Relaxed structures from a DFT study of the reaction Si-O + H2O → Si-OH + H-O of one molecule with one Si-O bond in amorphous SiOₓ with x = 1.75 (modelled as Si40O70)

They can include metastable forms, forms that only their symmetry keeps from distorting, and reference structures, such as a clean host or a free molecule. Many lattices were held, and may come from another functional. Learned potentials proposed many of the starting structures, and made any amorphous part.

A cell of the film with the gas or its products, at a minimum along the reaction's path (2 H, 71 O and 40 Si atoms), relaxed in r2SCAN+rVV10:
113
Lattice="11.7661 0.1182 -0.249 0.117 11.8672 0.2287 -0.248 0.2287 11.9931" pbc="T T T"
O 10.898 8.299 0.211
O 5.761 10.935 0.345
O 3.325 0.412 0.658
Si 9.462 7.819 0.793
O 8.175 1.374 0.962
O 0.255 5.343 1.068
O 5.07 8.133 1.076
O 3.556 5.214 1.444
H 6.61 3.915 1.509
Si 4.854 11.711 1.452
O 5.646 3.759 1.594
O 8.767 9.004 1.643
O 9.752 6.484 1.715
O 5.695 0.978 1.853
Si 7.275 0.858 2.22
H 8.464 5.018 2.233
Si 11.21 5.811 2.172
O 8.057 4.137 2.293
Si 4.808 4.871 2.399
Si 5.367 7.785 2.636
O 5.75 6.189 2.682
O 4.483 10.702 2.66
O 7.717 11.161 2.787
O 10.949 4.423 2.986
Si 7.993 9.567 2.962
O 6.643 8.678 3.148
O 7.55 1.854 3.463
O 2.073 7.308 3.465
O 11.5 8.803 3.521
Si 7.753 3.438 3.743
O 4.126 4.394 3.788
Si 0.494 7.221 3.849
O 10.566 1.916 3.925
Si 3.476 7.896 4.052
O 8.986 9.363 4.231
Si 4.049 10.74 4.207
Si 10.557 3.515 4.281
O 3.049 0.166 4.375
O 3.136 9.436 4.463
O 10.871 11.177 4.536
O 6.549 4.072 4.583
Si 10.549 9.595 4.595
O 9.004 3.774 4.691
Si 10.974 0.75 4.984
Si 5.039 4.171 5.125
O 5.358 10.609 5.16
O 0.314 6.765 5.423
O 3.918 7.083 5.383
O 0.762 0.997 5.476
O 4.642 2.731 5.746
Si 2.275 0.551 5.768
O 10.894 9.013 6.081
O 10.169 0.806 6.412
Si 11.319 4.106 6.373
Si 4.443 5.998 6.468
O 1.765 8.524 6.615
O 1.082 4.475 6.674
Si 0.311 7.813 6.681
O 6.715 8.931 6.726
Si 5.607 10.114 6.685
Si 3.497 2.228 6.807
O 10.236 5.228 6.832
O 2.257 11.114 6.946
O 7.917 6.51 6.973
O 4.236 9.497 7.324
Si 2.621 9.626 7.429
O 11.233 2.906 7.476
O 3.274 5.479 7.466
O 5.436 6.743 7.494
O 6.123 11.419 7.482
Si 2.377 4.135 7.58
Si 6.823 7.548 7.576
Si 10.252 1.658 7.821
Si 8.98 5.582 7.78
O 4.317 1.497 8.014
O 6.929 1.919 8.041
O 0.076 7.181 8.145
Si 5.755 0.812 8.237
O 8.307 4.214 8.379
Si 8.261 2.6 8.696
O 9.503 6.607 8.924
O 2.092 9.422 8.93
O 10.978 0.831 9.022
O 1.935 3.918 9.108
O 7.126 7.922 9.116
Si 11.002 7.1 9.289
O 5.815 12.107 9.963
O 11.489 5.821 10.161
O 8.169 2.336 10.322
O 10.901 10.361 10.305
O 2.354 1.658 10.364
Si 2.221 3.242 10.535
Si 2.487 9.413 10.481
Si 7.052 8.386 10.659
O 3.814 8.546 10.665
O 7.269 10.003 10.723
Si 11.08 11.929 10.679
Si 11.374 8.887 10.782
O 2.846 10.926 10.884
O 3.564 3.896 11.185
Si 6.637 11.43 11.175
Si 2.156 0.388 11.335
O 1.218 8.85 11.321
O 9.721 0.513 11.371
Si 8.213 1.114 11.428
O 2.06 6.035 11.356
O 4.764 6.251 11.393
O 0.967 3.654 11.504
O 8.236 7.678 11.543
Si 4.99 7.862 11.529
Si 0.656 5.252 11.628
Si 3.475 5.387 11.827
O 0.673 12.07 11.785

A cell of the film after the reaction (2 H, 71 O and 40 Si atoms), relaxed in r2SCAN+rVV10:
113
Lattice="11.7661 0.1182 -0.249 0.117 11.8672 0.2287 -0.248 0.2287 11.9931" pbc="T T T"
O 10.905 8.38 0.187
O 5.786 10.916 0.35
O 3.341 0.406 0.649
Si 9.49 7.863 0.792
O 8.215 1.35 0.968
O 0.249 5.333 1.071
O 5.065 8.126 1.082
O 3.556 5.138 1.448
Si 4.871 11.703 1.431
H 7.532 4.174 1.617
O 8.764 9.058 1.614
H 5.389 2.756 1.692
O 9.811 6.574 1.721
O 5.708 1.039 1.76
O 5.682 3.683 1.785
Si 7.294 0.856 2.218
Si 11.194 5.809 2.177
O 8.172 4.201 2.339
Si 4.767 4.839 2.461
O 5.725 6.145 2.649
Si 5.376 7.752 2.635
O 4.547 10.747 2.683
O 7.649 11.153 2.788
O 10.968 4.418 2.991
Si 7.989 9.561 2.951
O 6.66 8.638 3.141
O 7.496 1.845 3.469
O 2.093 7.306 3.476
O 11.514 8.79 3.521
Si 7.732 3.454 3.701
Si 0.507 7.203 3.848
O 10.576 1.903 3.909
O 4.076 4.42 3.861
Si 3.493 7.896 4.058
O 8.993 9.38 4.212
Si 4.085 10.749 4.224
Si 10.532 3.506 4.262
O 3.086 0.176 4.389
O 3.167 9.446 4.444
O 10.894 11.168 4.534
O 6.531 4.091 4.564
Si 10.559 9.587 4.585
O 8.98 3.722 4.683
Si 10.989 0.747 4.972
Si 5.05 4.185 5.165
O 5.389 10.608 5.179
O 0.337 6.76 5.428
O 3.945 7.103 5.399
O 0.779 0.996 5.46
Si 2.289 0.562 5.772
O 4.667 2.735 5.773
O 10.889 8.999 6.074
Si 11.309 4.105 6.347
O 10.191 0.802 6.406
Si 4.442 6.015 6.493
O 1.764 8.546 6.604
O 1.078 4.464 6.662
Si 0.318 7.814 6.676
Si 5.622 10.112 6.707
Si 3.505 2.238 6.819
O 10.233 5.233 6.815
O 6.726 8.927 6.752
O 7.905 6.494 6.983
O 2.277 11.127 6.954
O 4.241 9.495 7.324
Si 2.628 9.633 7.427
O 11.227 2.918 7.467
O 3.252 5.5 7.466
O 5.427 6.751 7.531
O 6.124 11.416 7.514
Si 2.37 4.144 7.574
Si 6.826 7.539 7.595
Si 10.262 1.661 7.809
Si 8.987 5.579 7.777
O 4.314 1.502 8.03
O 6.929 1.925 8.055
O 0.096 7.18 8.142
Si 5.755 0.821 8.254
O 8.325 4.21 8.391
Si 8.273 2.595 8.698
O 9.52 6.608 8.913
O 2.108 9.42 8.928
O 11.002 0.859 9.017
O 1.944 3.923 9.108
O 7.138 7.899 9.133
Si 11.018 7.097 9.283
O 5.699 0.266 9.76
O 11.504 5.816 10.155
O 10.952 10.368 10.233
O 8.192 2.32 10.327
O 2.371 1.656 10.359
Si 2.227 3.239 10.53
Si 2.509 9.403 10.477
Si 7.069 8.379 10.668
O 3.833 8.532 10.662
O 7.265 10.001 10.695
Si 11.105 11.924 10.652
Si 11.395 8.899 10.758
O 2.876 10.918 10.883
O 3.577 3.885 11.189
Si 6.654 11.424 11.172
Si 2.172 0.38 11.321
O 1.238 8.847 11.315
O 9.742 0.478 11.355
Si 8.243 1.094 11.426
O 2.062 6.031 11.371
O 4.77 6.238 11.424
O 0.979 3.649 11.503
O 8.265 7.698 11.545
Si 5.005 7.852 11.538
Si 0.652 5.246 11.637
Si 3.472 5.379 11.831
O 0.692 12.061 11.772

A cell of the film with the gas or its products, at a minimum along the reaction's path (2 H, 71 O and 40 Si atoms), relaxed in r2SCAN+rVV10:
113
Lattice="11.6519 -0.2501 0.1872 -0.25 11.7529 0.1363 0.1864 0.1357 11.909" pbc="T T T"
O 5.358 3.016 0.185
H 0.979 10.994 0.382
O 11.405 2.758 0.535
Si 6.34 8.508 0.703
O 7.843 3.69 0.968
O 2.18 7.098 0.991
Si 11.191 4.246 1.172
O 7.846 8.42 1.299
Si 2.739 1.529 1.601
Si 9.007 4.47 1.81
O 1.242 0.917 1.912
O 8.667 6.039 2.008
O 5.348 8.223 1.962
O 2.879 3.008 2.26
O 0.276 4.667 2.42
Si 8.655 7.598 2.421
Si 2.147 7.845 2.442
O 10.128 8.251 2.475
O 1.039 9.044 2.49
O 4.149 10.43 2.45
Si 4.201 0.184 2.846
Si 4.185 8.867 2.896
Si 0.192 0.645 3.143
O 5.634 0.93 3.076
O 9.114 3.729 3.249
O 10.688 1.527 3.335
Si 11.234 9.051 3.336
O 10.97 10.655 3.317
O 1.681 6.704 3.507
Si 2.934 3.722 3.72
Si 1.157 5.168 3.676
O 8.148 1.371 3.781
O 4.355 4.508 3.829
O 7.958 7.737 3.877
Si 9.436 2.332 3.979
O 3.481 0.036 4.315
Si 6.609 1.43 4.26
O 6.67 5.505 4.528
O 4.538 8.75 4.482
O 0.968 0.758 4.569
O 6.263 2.928 4.755
O 11.206 8.417 4.821
O 2.903 2.549 4.859
Si 5.579 4.37 4.883
O 0.226 5.156 5.026
Si 7.164 6.96 5.061
Si 2.474 0.993 5.159
O 6.473 0.461 5.546
O 9.701 2.735 5.525
Si 5.307 8.158 5.79
O 2.458 5.475 6.222
O 8.188 6.709 6.305
O 4.972 4.6 6.379
Si 0.864 5.654 6.439
Si 11.124 8.201 6.419
O 4.351 7.152 6.628
O 0.435 7.198 6.706
O -0.083 9.908 6.836
O 5.622 9.334 6.865
Si 7.168 0.418 7.016
O 8.732 0.858 6.989
Si 9.577 2.232 7.05
Si 3.882 5.652 6.963
Si 9.006 7.761 7.267
O 8.209 9.201 7.307
Si 2.505 0.874 7.476
O 11.061 2.01 7.661
O 2.044 2.434 7.712
O 0.462 4.657 7.657
Si 6.837 9.958 7.739
O 6.363 1.466 7.984
O 8.771 3.253 8.021
Si 0.635 3.109 8.127
O 3.924 0.545 8.196
Si -0.025 10.572 8.308
O 1.177 11.639 8.313
O 3.658 5.408 8.532
Si 5.158 1.197 9.03
O 10.264 11.061 9.024
O 0.168 9.316 9.31
Si 8.876 6.883 9.413
O 6.604 9.787 9.352
Si 8.766 3.825 9.531
O 9.32 5.33 9.458
O 4.575 2.52 9.729
O 0.602 2.991 9.737
O 7.315 6.99 9.85
Si 3.536 5.867 10.069
O 5.767 0.228 10.189
O 7.322 3.769 10.266
O 2.169 6.694 10.323
O 4.752 6.876 10.399
O 9.738 3 10.506
O 9.811 7.629 10.498
Si 6.67 10.869 10.572
Si 9.777 11.292 10.571
O 8.168 11.527 10.597
Si 10.984 8.685 10.833
Si 11.118 2.345 11.002
O 3.544 4.534 11.008
O 10.839 0.765 11.097
Si 6.225 6.965 11.058
Si 4.181 3.055 11.201
H 1.99 11.805 11.193
O 10.233 9.992 11.43
O 1.718 10.936 11.519
O 0.376 8.269 11.65
Si 1.334 6.979 11.679
Si 6.85 4.069 11.803
O 3.173 1.979 11.915
O 6.44 5.619 11.94
O 0.385 5.692 11.878
O 6.353 10.13 11.968

A cell of the film with the gas or its products, at a minimum along the reaction's path (2 H, 71 O and 40 Si atoms), relaxed in r2SCAN+rVV10:
113
Lattice="11.6519 -0.2501 0.1872 -0.25 11.7529 0.1363 0.1864 0.1357 11.909" pbc="T T T"
O 5.375 3.004 0.157
O 2.04 10.949 0.262
O 11.398 2.765 0.487
Si 6.343 8.498 0.699
H 1.641 10.253 0.809
O 7.858 3.696 0.928
O 2.219 7.093 0.992
Si 11.195 4.247 1.135
O 7.849 8.44 1.302
Si 2.718 1.475 1.516
Si 9.013 4.476 1.777
O 1.207 0.984 1.923
O 8.676 6.049 1.967
O 5.349 8.191 1.952
O 2.929 2.955 2.208
O 0.281 4.649 2.382
Si 8.664 7.6 2.409
O 4.163 10.398 2.431
Si 2.165 7.813 2.46
O 10.139 8.251 2.466
O 1.057 9.026 2.462
Si 4.168 0.161 2.8
Si 4.203 8.846 2.899
Si 0.178 0.664 3.134
O 5.596 0.912 3.067
O 9.104 3.736 3.216
O 10.648 1.515 3.326
Si 11.249 9.057 3.318
O 10.991 10.655 3.301
O 1.673 6.673 3.502
Si 1.167 5.123 3.646
O 8.112 1.378 3.741
Si 2.953 3.679 3.654
O 4.353 4.503 3.797
O 7.972 7.713 3.87
Si 9.401 2.335 3.951
Si 6.58 1.413 4.24
O 3.425 -0.003 4.26
O 6.67 5.482 4.506
O 4.564 8.748 4.479
O 0.934 0.775 4.575
O 6.236 2.906 4.748
O 2.923 2.526 4.814
O 11.239 8.427 4.803
Si 5.567 4.356 4.858
O 0.23 5.113 4.994
Si 7.169 6.932 5.047
Si 2.461 0.983 5.121
O 6.471 0.438 5.527
O 9.653 2.745 5.497
Si 5.32 8.138 5.785
O 2.454 5.458 6.19
O 8.189 6.677 6.295
O 4.966 4.594 6.355
Si 0.859 5.631 6.403
Si 11.128 8.183 6.396
O 4.341 7.143 6.605
O 0.434 7.176 6.669
Si 3.872 5.641 6.935
O 5.632 9.307 6.866
O -0.088 9.87 6.858
Si 7.172 0.396 6.994
O 8.732 0.844 6.965
Si 9.562 2.229 7.018
Si 9.015 7.732 7.245
O 8.216 9.168 7.305
Si 2.506 0.897 7.439
O 11.054 2.009 7.611
O 0.447 4.656 7.631
O 2.044 2.457 7.666
Si 6.85 9.938 7.731
O 6.369 1.434 7.972
O 8.759 3.248 7.994
Si 0.625 3.105 8.089
O 3.914 0.554 8.175
Si -0.019 10.591 8.3
O 1.148 11.687 8.261
O 3.646 5.412 8.505
Si 5.152 1.193 9.012
O 10.242 11.025 9.017
O 6.605 9.775 9.343
Si 8.942 6.858 9.397
O 0.284 9.411 9.367
Si 8.769 3.807 9.508
O 9.36 5.301 9.451
O 4.604 2.535 9.698
O 0.582 2.978 9.695
O 7.402 7.006 9.887
Si 3.574 5.881 10.04
O 5.742 0.205 10.171
O 7.321 3.79 10.233
O 2.217 6.722 10.325
O 4.808 6.887 10.327
O 9.944 7.594 10.43
O 9.716 2.946 10.474
Si 6.658 10.857 10.563
Si 9.769 11.268 10.569
O 8.16 11.504 10.609
Si 11.044 8.697 10.826
Si 11.113 2.319 10.968
O 3.59 4.559 10.985
Si 6.259 6.964 11.042
O 10.842 0.739 11.077
Si 4.194 3.062 11.174
O 10.229 9.963 11.423
Si 1.371 6.981 11.677
O 0.454 8.309 11.655
H 2.952 10.667 11.686
Si 6.853 4.068 11.775
O 3.168 2.011 11.858
O 6.43 5.615 11.925
O 0.397 5.715 11.861
O 6.317 10.114 11.955

A cell of the film with the gas or its products, at a minimum along the reaction's path (2 H, 71 O and 40 Si atoms), relaxed in r2SCAN+rVV10:
113
Lattice="11.6519 -0.2501 0.1872 -0.25 11.7529 0.1363 0.1864 0.1357 11.909" pbc="T T T"
O 3.195 1.828 0.081
O 0.896 5.092 0.334
H 9.845 10.141 0.431
O 11.337 2.582 0.561
H 0.341 9.481 0.638
O 2.218 7.364 0.701
Si 6.394 8.575 0.688
O 8.054 3.805 0.831
Si 11.385 4.036 1.303
O 7.871 8.423 1.333
Si 2.837 1.546 1.646
Si 9.175 4.526 1.767
O 1.318 0.975 1.895
O 5.382 8.309 1.94
O 8.857 6.093 1.992
O 2.98 3.033 2.29
Si 2.147 7.831 2.264
Si 8.722 7.635 2.437
O 1.045 9.054 2.353
O 10.166 8.341 2.532
O 4.057 10.401 2.525
O 0.24 4.283 2.664
Si 4.223 0.166 2.925
Si 4.17 8.822 2.882
Si 0.258 0.714 3.11
O 5.702 0.825 3.108
O 1.562 6.598 3.145
O 9.134 3.739 3.188
O 10.706 1.529 3.288
O 11.079 10.704 3.326
Si 11.314 9.107 3.357
Si 3.03 3.759 3.741
Si 1.189 5.105 3.689
O 8.212 1.374 3.769
O 4.421 4.603 3.791
Si 9.484 2.361 3.945
O 8.046 7.76 3.897
Si 6.677 1.436 4.24
O 3.517 0.06 4.404
O 1.014 0.887 4.537
O 6.782 5.535 4.478
O 4.465 8.592 4.466
O 6.316 2.964 4.603
Si 5.675 4.41 4.798
O 11.416 8.5 4.843
O 3.024 2.594 4.889
O 0.355 5.277 5.081
Si 7.229 6.986 5.06
Si 2.499 1.06 5.184
O 9.768 2.787 5.486
O 6.556 0.574 5.59
Si 5.359 8.168 5.766
O 5.094 4.608 6.301
O 2.596 5.598 6.281
O 8.224 6.749 6.332
Si 11.199 8.262 6.435
Si 0.999 5.768 6.49
O 5.66 9.462 6.696
O 4.552 7.164 6.758
O 0.538 7.3 6.754
O -0.084 9.944 6.94
Si 4.056 5.647 6.976
Si 7.222 0.524 7.071
O 8.746 1.081 7.12
Si 9.631 2.429 7.054
Si 9.038 7.869 7.222
O 8.228 9.299 7.15
Si 2.413 0.928 7.484
Si 6.859 10.031 7.64
O 11.097 2.17 7.7
O 2.07 2.516 7.711
O 0.576 4.783 7.704
O 8.926 3.595 7.949
O 6.314 1.476 8.03
O 3.845 0.546 8.126
Si 0.7 3.232 8.166
Si -0.01 10.556 8.437
O 1.037 11.779 8.376
O 3.947 5.242 8.52
Si 5.064 1.152 8.997
O 6.558 9.754 9.231
O 10.199 10.764 9.231
Si 8.947 7.187 9.435
O 0.471 9.312 9.376
Si 8.926 4.157 9.472
O 9.514 5.665 9.496
O 4.574 2.488 9.722
O 0.705 3.12 9.778
O 7.407 7.108 9.911
O 8.158 0.031 10.037
Si 3.771 5.743 10.03
O 5.526 0.081 10.121
O 7.459 4.052 10.158
O 2.313 6.405 10.198
O 4.85 6.894 10.356
O 9.762 8.187 10.435
Si 6.565 10.874 10.429
O 9.88 3.333 10.459
Si 9.469 11.456 10.531
O 10.698 0.929 10.729
Si 11.301 8.498 10.844
Si 11.128 2.445 10.928
O 3.829 4.514 11.082
Si 6.29 7.019 11.084
Si 4.379 3.001 11.232
O 0.152 7.34 11.205
Si 1.519 6.61 11.575
Si 7.01 4.163 11.726
O 6.423 10.163 11.873
O 9.245 10.606 11.872
O 5.821 3.09 11.996
O 6.484 5.668 11.974
O 11.552 9.597 12.026

A cell of the film after the reaction (2 H, 71 O and 40 Si atoms), relaxed in r2SCAN+rVV10:
113
Lattice="11.6519 -0.2501 0.1872 -0.25 11.7529 0.1363 0.1864 0.1357 11.909" pbc="T T T"
O 3.188 1.803 0.077
O 0.883 5.107 0.343
H 8.695 9.865 0.386
H 10.745 10.005 0.408
O 11.348 2.586 0.555
O 2.143 7.406 0.687
Si 6.394 8.529 0.696
O 8.055 3.767 0.83
Si 11.386 4.037 1.308
O 7.934 8.487 1.275
Si 2.827 1.517 1.642
Si 9.168 4.518 1.756
O 1.302 0.973 1.893
O 8.814 6.092 1.932
O 5.448 8.28 1.986
O 3 3.002 2.287
Si 2.149 7.832 2.261
Si 8.757 7.633 2.398
O 10.214 8.3 2.487
O 1.132 9.065 2.545
O 4.133 10.383 2.511
O 0.238 4.27 2.668
Si 4.219 0.139 2.918
Si 4.181 8.797 2.87
Si 0.238 0.696 3.101
O 5.675 0.851 3.123
O 1.62 6.555 3.124
O 9.127 3.752 3.189
O 10.694 1.526 3.285
O 11.046 10.694 3.302
Si 11.324 9.1 3.35
Si 3.033 3.72 3.743
Si 1.207 5.084 3.684
O 8.199 1.381 3.752
O 4.413 4.583 3.796
O 8.039 7.769 3.836
Si 9.474 2.363 3.937
Si 6.667 1.456 4.239
O 3.494 0.004 4.386
O 0.998 0.86 4.53
O 6.764 5.561 4.46
O 4.435 8.565 4.461
O 6.337 2.989 4.607
Si 5.673 4.424 4.798
O 3.035 2.543 4.88
O 11.287 8.504 4.852
Si 7.23 7.013 5.023
O 0.376 5.274 5.077
Si 2.487 1.014 5.171
O 9.752 2.781 5.482
O 6.552 0.605 5.597
Si 5.356 8.176 5.748
O 5.097 4.617 6.304
O 2.608 5.634 6.293
O 8.226 6.78 6.296
Si 11.169 8.269 6.445
Si 1.007 5.778 6.487
O 0.52 7.305 6.739
O 5.646 9.491 6.652
O 4.593 7.171 6.773
O -0.104 9.959 6.935
Si 4.069 5.662 6.988
Si 7.217 0.538 7.074
O 8.743 1.087 7.142
Si 9.634 2.432 7.052
O 8.212 9.319 7.142
Si 9.018 7.886 7.226
Si 2.409 0.896 7.477
Si 6.835 10.043 7.614
O 11.102 2.168 7.689
O 2.074 2.489 7.689
O 0.596 4.775 7.695
O 8.942 3.607 7.947
O 3.849 0.52 8.114
O 6.314 1.47 8.056
Si 0.714 3.221 8.15
Si -0.005 10.527 8.448
O 1.042 11.755 8.394
O 3.957 5.253 8.532
Si 5.049 1.136 9
O 6.504 9.738 9.198
O 0.448 9.247 9.341
O 10.217 10.746 9.286
Si 8.912 7.22 9.441
Si 8.94 4.183 9.464
O 9.489 5.702 9.474
O 4.547 2.47 9.717
O 0.726 3.092 9.764
O 7.372 7.11 9.921
Si 3.747 5.734 10.047
O 8.159 -0.056 10.063
O 5.515 0.068 10.135
O 7.477 4.033 10.154
O 2.294 6.394 10.205
O 4.823 6.884 10.401
Si 6.532 10.835 10.406
O 9.929 3.409 10.455
O 9.703 8.229 10.459
Si 9.476 11.457 10.557
O 10.64 0.975 10.717
Si 11.28 8.497 10.848
Si 11.139 2.471 10.921
O 3.817 4.494 11.087
Si 6.273 6.977 11.099
O 0.087 7.291 11.131
Si 4.365 2.981 11.231
Si 1.47 6.629 11.564
Si 7.014 4.125 11.719
O -0.013 9.78 11.835
O 6.465 10.112 11.854
O 5.82 3.056 11.975
O 6.483 5.628 11.978
O 9.449 10.745 12.021

A cell of the film with the gas or its products, at a minimum along the reaction's path (2 H, 71 O and 40 Si atoms), relaxed in r2SCAN+rVV10:
113
Lattice="11.7108 -0.0934 -0.024 -0.0935 11.9076 -0.0671 -0.0239 -0.0672 11.7924" pbc="T T T"
Si 10.576 4.716 -0.02
O 1.17 8.436 -0.004
O 11.238 6.2 0.143
O 2.149 5.938 0.226
Si 7.895 6.015 0.15
O 0.233 1.314 0.401
O 4.146 4.215 0.426
O 9.018 4.865 0.39
Si 8.384 0.331 0.523
Si 5.755 3.992 0.515
O 4.123 1.21 0.564
O 6.452 5.453 0.578
H 4.088 0.26 0.749
O 10.629 10.066 0.708
H 3.232 1.54 0.758
O 6.888 11.491 0.84
Si 6.308 9.971 0.856
O 11.34 3.715 0.967
O 8.264 7.326 1.001
Si 0.339 2.468 1.519
O 4.819 9.971 1.528
O 1.938 2.685 1.74
O 8.968 1.014 1.879
O 6.038 3.281 1.948
Si 7.753 8.505 1.979
Si 10.508 9.87 2.319
O 2.687 8.686 2.584
O 9.065 9.202 2.632
O 11.262 1.9 2.838
O 0.01 9.018 2.807
Si 3.871 9.786 2.819
Si 2.856 3.101 3.039
Si 10.011 0.897 3.126
O 3.16 11.221 3.096
O 10.53 11.294 3.101
O 6.869 7.859 3.171
Si 5.131 3.624 3.262
O 2.126 4.469 3.505
Si 1.345 8.442 3.499
O 5.175 5.232 3.567
O 1.104 6.872 3.844
O 2.67 1.821 4.039
O 4.825 9.34 4.059
Si 3.33 0.393 4.375
O 9.232 1.3 4.497
Si 5.946 8.211 4.458
O 5.742 2.929 4.601
Si 1.899 5.651 4.564
O 4.901 0.508 4.744
O 1.614 9.261 4.85
Si 4.904 6.171 4.875
O 3.294 6.285 5.097
Si 5.876 1.578 5.502
O 2.363 11.736 5.539
O 6.951 8.816 5.593
Si 8.163 0.973 5.699
O 1.126 4.902 5.774
O 8.117 11.249 5.761
Si 2.011 10.249 6.037
O 5.501 5.432 6.173
Si 7.237 10.119 6.51
O 3.323 9.632 6.773
O 5.787 10.768 6.821
O 5.257 1.774 7.017
O 0.752 10.361 7.032
O 8.605 1.707 7.108
Si 0.947 4.538 7.344
O 7.199 3.909 7.432
Si 6.285 5.229 7.543
O 0.894 7.767 7.488
O 11.124 3.997 7.572
Si 4.48 10.318 7.657
O 7.198 6.536 7.841
O 1.792 3.262 7.922
O 7.977 9.765 7.892
Si 0.366 9.195 8.074
Si 8.229 2.886 8.208
O 10.494 9.088 8.235
Si 1.511 6.526 8.343
O 3.907 11.689 8.293
Si 4.776 1.203 8.466
O 3.136 6.663 8.468
O 9.639 5.841 8.579
Si 10.038 4.264 8.736
O 4.974 9.248 8.741
O 5.229 5.05 8.757
Si 8.372 6.792 8.939
Si 9.01 8.991 8.863
O 3.758 2.222 9.17
Si 2.201 2.578 9.341
O 1.171 9.488 9.43
O 6.044 1.002 9.459
Si 4.166 5.978 9.548
O 1.319 1.277 9.762
O 0.885 6.634 9.834
Si 7.088 2.071 10.114
O 10.654 4.079 10.246
O 4.919 7.192 10.326
Si 4.811 8.799 10.273
O 9.03 9.65 10.349
O 10.904 11.474 10.317
O 7.817 6.312 10.379
O 2.07 3.655 10.557
O 3.398 9.316 10.848
Si 0.66 0.361 10.928
Si 1.812 9.566 10.898
O 6.283 3.174 10.997
O 6.033 9.414 11.12
O 8.1 1.37 11.166
Si 3.05 4.802 11.192
Si 9.801 10.734 11.283
Si 0.919 6.801 11.44
O 1.557 11.086 11.41

A cell of the film with the gas or its products, at a minimum along the reaction's path (2 H, 71 O and 40 Si atoms), relaxed in r2SCAN+rVV10:
113
Lattice="11.7108 -0.0934 -0.024 -0.0935 11.9076 -0.0671 -0.0239 -0.0672 11.7924" pbc="T T T"
O 4.863 2.617 0.02
Si 10.481 4.735 0.047
Si 7.761 5.839 0.131
O 11.032 6.279 0.111
O 1.906 6.144 0.154
O 6.339 5.064 0.3
Si 8.44 0.071 0.448
O 0.144 1.333 0.36
Si 6.209 3.449 0.468
O 8.958 4.83 0.583
H 3.885 3.54 0.712
O 10.763 9.899 0.736
Si 6.262 9.938 0.906
O 6.893 11.441 0.905
O 11.371 3.763 0.971
O 3.537 4.44 0.959
O 7.853 7.16 1.017
Si 0.291 2.455 1.513
O 8.965 1.056 1.638
O 4.792 9.907 1.585
O 1.874 2.564 1.802
Si 7.638 8.411 2.004
O 6.219 3.193 2.071
Si 10.471 9.759 2.322
O 9.063 8.989 2.52
O 2.624 8.66 2.56
O 11.159 1.863 2.794
Si 3.817 9.74 2.851
Si 9.89 0.863 2.976
Si 2.858 3.075 3.01
O -0.038 8.992 2.963
O 10.333 11.233 2.997
O 3.135 11.189 3.121
Si 5.167 3.588 3.273
O 6.838 7.869 3.297
O 2.131 4.422 3.531
Si 1.337 8.395 3.543
O 5.232 5.184 3.638
O 1.103 6.825 3.881
O 2.727 1.826 4.066
O 4.728 9.258 4.117
O 9.028 1.232 4.302
Si 3.306 0.369 4.388
O 5.683 2.877 4.649
Si 1.898 5.597 4.587
Si 5.878 8.176 4.561
O 4.873 0.421 4.807
O 1.711 9.201 4.874
Si 4.905 6.087 4.964
O 3.291 6.216 5.138
Si 5.813 1.53 5.541
O 2.301 11.741 5.537
Si 8.099 0.928 5.611
O 6.843 8.811 5.716
O 1.107 4.86 5.797
O 8.089 11.216 5.777
Si 2.01 10.245 6.037
O 5.416 5.311 6.289
Si 7.227 10.114 6.592
O 3.331 9.694 6.808
O 8.685 1.757 6.903
O 5.165 1.772 7.048
O 0.701 10.332 6.969
O 5.817 10.814 6.979
Si 1.006 4.526 7.374
O 1.008 7.767 7.441
O 7.115 3.801 7.601
O 11.226 3.916 7.7
Si 6.195 5.125 7.669
Si 4.47 10.333 7.739
O 1.919 3.284 7.935
O 7.102 6.447 7.912
O 8.038 9.744 7.935
Si 0.404 9.165 8.035
Si 8.32 2.805 8.116
O 10.539 8.962 8.227
O 9.606 5.779 8.434
Si 1.494 6.529 8.38
O 3.898 11.697 8.401
Si 4.749 1.221 8.511
Si 10.038 4.236 8.737
O 3.085 6.642 8.733
O 4.914 9.213 8.793
O 5.152 4.967 8.911
Si 8.357 6.7 8.917
Si 9.054 8.881 8.857
O 3.743 2.194 9.335
O 1.268 9.547 9.336
Si 2.173 2.624 9.396
O 6.018 1.112 9.504
O 0.616 6.702 9.743
O 1.248 1.339 9.763
Si 4.164 5.941 9.763
Si 7.43 1.761 9.987
O 10.49 4.101 10.305
Si 4.794 8.772 10.332
O 7.926 6.154 10.377
O 5 7.172 10.42
O 9.147 9.425 10.384
O 10.936 11.348 10.35
O 2.025 3.73 10.583
O 8.28 0.617 10.734
Si 0.635 0.368 10.924
H 4.61 2.364 10.88
O 3.361 9.221 10.916
Si 1.804 9.612 10.85
O 6.002 9.454 11.145
O 7.28 2.829 11.214
Si 0.666 6.933 11.342
Si 9.899 10.516 11.324
Si 2.852 4.923 11.379
O 1.618 11.147 11.351
O 0.962 8.484 11.668
